Relaxed crystal structures

BaSrZn (P4/nmm), relaxed in vdW-DF-cx:
{"group": "P4/nmm", "origin": 2, "cell": {"a": 3.975, "c": 14.308}, "sites": [["Ba", "2c", 0.25, 0.25, 0.1246], ["Sr", "2c", 0.25, 0.25, 0.3865], ["Zn", "2c", 0.25, 0.25, 0.7386]]}

Sr2PtGa (R3m), relaxed in vdW-DF-cx:
{"group": "R3m", "cell": {"a": 4.4, "c": 23.321}, "sites": [["Sr", "3a", 0, 0, 0], ["Sr", "3a", 0, 0, 0.1704], ["Pt", "3a", 0, 0, 0.4184], ["Ga", "3a", 0, 0, 0.7519]]}

Sr2PtGa (Amm2), relaxed in vdW-DF-cx:
{"group": "Amm2", "cell": {"a": 4.358, "b": 4.565, "c": 11.255}, "sites": [["Sr", "2a", 0, 0, 0.138], ["Sr", "2b", 0.5, 0, 0.8495], ["Pt", "2a", 0, 0, 0.4345], ["Ga", "2b", 0.5, 0, 0.5479]]}

Sr2PtGa (Amm2), relaxed in rev-vdW-DF2:
{"group": "Amm2", "cell": {"a": 4.382, "b": 4.589, "c": 11.316}, "sites": [["Sr", "2a", 0, 0, 0.138], ["Sr", "2b", 0.5, 0, 0.8499], ["Pt", "2a", 0, 0, 0.4342], ["Ga", "2b", 0.5, 0, 0.5485]]}

GeSbTe3 (R3m), relaxed in vdW-DF-cx:
{"group": "R3m", "cell": {"a": 4.108, "c": 29.883}, "sites": [["Ge", "3a", 0, 0, 0], ["Sb", "3a", 0, 0, 0.2016], ["Te", "3a", 0, 0, 0.3846], ["Te", "3a", 0, 0, 0.6011], ["Te", "3a", 0, 0, 0.8066]]}

GeSbTe3 (R-3), relaxed in vdW-DF-cx:
{"group": "R-3", "cell": {"a": 7.253, "c": 20.747}, "sites": [["Sb", "6c", 0, 0, 0.3344], ["Ge", "6c", 0, 0, 0.0582], ["Te", "18f", 0.3466, 0.004, 0.0962]]}

Ba2Zn (I4/mmm), relaxed in vdW-DF-cx:
{"group": "I4/mmm", "cell": {"a": 4.064, "c": 14.603}, "sites": [["Ba", "4e", 0, 0, 0.3718], ["Zn", "2a", 0, 0, 0]]}
